Relaxed structures: NaNbO3/BaTiO3 on BaTiO3(001)

Each layer is strained to the substrate's lattice, and an alloy is one ordered cell. In a superlattice, the layers' middles were held while the interfaces relaxed.

A superlattice of the two layers (Ba11Na13Nb13O72Ti11), relaxed in r2SCAN:
120
Lattice="5.649 0 0 0 5.649 0 0 0 47.0558" pbc="T T T"
O 4.28 1.383 0.087
O 4.292 4.241 0.075
Ba 2.779 0.005 2.005
O 2.818 2.829 1.978
Ba 5.612 2.824 2.012
O 0.058 5.644 2.037
Ti 5.541 0 3.963
O 1.47 1.439 4.01
O 4.283 1.396 3.988
Ti 2.718 2.826 4.034
O 1.469 4.21 4.012
O 4.282 4.254 3.991
O 0.011 0 6.013
Ba 2.808 0 6.007
O 2.842 2.824 5.993
Ba 5.63 2.824 6.007
Ti 0 0 7.988
O 1.412 1.412 7.987
O 4.237 1.412 7.988
Ti 2.825 2.825 7.988
O 1.412 4.237 7.987
O 4.237 4.237 7.988
O 0 0 9.984
Ba 2.825 0 9.984
Ba 0 2.824 9.984
O 2.824 2.824 9.984
Ti 0 0 11.981
O 1.412 1.412 11.982
O 4.237 1.412 11.981
Ti 2.825 2.825 11.981
O 1.412 4.237 11.982
O 4.237 4.237 11.981
O 0 0 13.978
Ba 2.824 0 13.978
Ba 0 2.825 13.978
O 2.825 2.825 13.978
O 1.471 1.425 15.971
O 4.297 1.389 15.98
Ti 2.728 2.82 15.975
O 1.471 4.214 15.974
O 4.297 4.251 15.981
Ti 5.555 5.644 15.976
Ba 0.012 2.813 17.965
O 2.813 2.812 17.972
O 0.017 5.644 17.977
Ba 2.838 5.642 17.993
O 4.195 4.192 19.931
O 1.362 1.367 20.005
O 4.181 1.425 19.956
Ti 2.961 2.818 19.951
O 1.367 4.248 19.986
Ti 0.129 5.628 19.961
Na 2.994 0.008 21.72
Ba 0.06 2.796 21.863
O 2.893 2.854 21.982
O 5.473 5.599 21.959
O 1.56 1.222 23.722
Nb 0.163 0.004 23.898
Nb 2.952 2.859 23.935
O 1.252 4.062 23.867
O 4.378 1.538 24.065
O 4.1 4.331 24.101
Na 2.942 0.241 25.847
O 2.507 2.659 25.858
Na 0.05 3.066 25.912
O 0.269 5.595 25.866
O 4.012 4.427 27.509
O 4.454 1.613 27.555
Nb 0.032 0.221 27.785
Nb 2.806 3.036 27.766
O 1.241 4.051 27.99
O 1.575 1.229 28.05
O 3.205 2.822 29.692
Na 5.644 2.939 29.743
O 5.252 5.604 29.697
Na 2.834 0.09 29.758
O 1.412 1.413 31.345
O 1.413 4.237 31.345
Nb 0 0 31.616
Nb 2.825 2.825 31.616
O 4.236 1.412 31.887
O 4.237 4.236 31.887
O 0.394 0 33.546
Na 2.868 -0.001 33.546
O 2.431 2.825 33.546
Na 5.605 2.824 33.546
O 4.236 1.412 35.205
O 4.237 4.236 35.205
Nb 0 0 35.476
Nb 2.825 2.825 35.476
O 1.412 1.413 35.747
O 1.413 4.237 35.747
Na 2.781 0.001 37.406
O 5.255 0 37.406
Na 0.044 2.825 37.406
O 3.218 2.824 37.406
O 1.283 1.572 39.066
O 1.57 4.383 39.087
Nb 2.639 2.839 39.282
Nb 5.452 5.615 39.372
O 4.083 1.24 39.579
O 4.417 4.081 39.583
O 2.575 2.861 41.242
O 0.353 0.113 41.263
Na 5.389 2.631 41.276
Na 2.672 5.632 41.253
O 4.029 1.193 42.984
O 4.459 4.045 42.996
Nb 2.598 2.881 43.188
Nb 5.442 5.625 43.16
O 1.651 4.479 43.345
O 1.188 1.687 43.383
Na 2.547 0.147 45.131
O 3.109 2.769 45.098
Na 5.469 2.835 45.138
O 5.531 5.642 45.108
Ti 5.49 0.006 46.981
O 1.445 1.428 46.989
Nb 2.731 2.84 46.996
O 1.463 4.244 46.974
